Relaxed point defects in HfNiSn (F-43m)

Each is one defect in a periodic cell, named by the atoms that it adds and removes. Nearby atoms may have rearranged, and its site needn't be the most stable one. Unless it was free, the lattice is the bulk crystal's, which may come from another functional.

One Ni vacancy (Hf20Ni19Sn20), relaxed in r2SCANh:
59
Lattice="-3.0322 6.0643 9.0965 12.1287 0 -6.0643 6.0643 0 -18.193" pbc="T T T"
Sn 15.163 0.003 -18.193
Hf 15.158 3.033 -18.193
Hf 6.117 0.05 -18.142
Ni 13.641 1.519 -16.675
Sn 12.112 0.001 -15.157
Hf 15.155 0.008 -15.162
Hf 9.044 0.05 -15.212
Sn 9.099 3.034 -15.159
Hf 12.132 3.036 -15.158
Ni 4.551 1.523 -13.647
Ni 10.61 1.509 -13.647
Ni 13.647 4.551 -13.65
Sn 9.097 0.001 -12.146
Sn 6.061 3.031 -12.146
Hf 9.096 3.033 -12.127
Sn 12.129 3.03 -12.13
Hf 12.127 6.063 -12.13
Ni 7.579 1.513 -10.617
Ni 4.544 4.548 -10.613
Ni 10.613 4.548 -10.613
Sn 12.128 0.001 -9.079
Sn 3.034 3.049 -9.095
Hf 6.066 3.024 -9.103
Sn 9.096 3.03 -9.095
Hf 12.13 3.033 -9.098
Sn 6.066 6.062 -9.099
Hf 9.098 6.063 -9.096
Ni 4.548 1.516 -7.58
Ni 10.615 1.509 -7.578
Ni 7.578 4.551 -7.575
Hf 6.071 0.008 -6.063
Sn 9.114 0.001 -6.068
Hf 3.031 3.024 -6.058
Sn 6.063 3.049 -6.066
Hf 9.093 3.036 -6.067
Sn 12.126 3.034 -6.066
Sn 3.03 6.062 -6.062
Ni 7.584 1.519 -4.55
Ni 1.518 1.513 -4.544
Ni 4.552 4.548 -4.548
Ni 10.612 4.548 -4.544
Sn 6.063 0.003 -3.032
Sn 3.036 3.031 -3.015
Hf 6.068 3.033 -3.033
Sn 9.114 3.031 -3.032
Hf 3.03 6.061 -3.029
Hf 9.097 6.063 -3.029
Ni 4.546 1.523 -1.513
Ni 1.521 4.546 -1.514
Ni 7.58 4.548 -1.516
Sn 6.047 3.031 0
Sn 3.031 6.047 0.002
Hf 6.064 6.063 -0.003
Hf 2.981 2.982 0.053
Ni 4.549 4.548 1.512
Hf 0.051 2.982 2.979
Sn 0.002 6.047 3.031
Ni 1.511 4.546 4.546
Hf 0.002 6.061 6.061
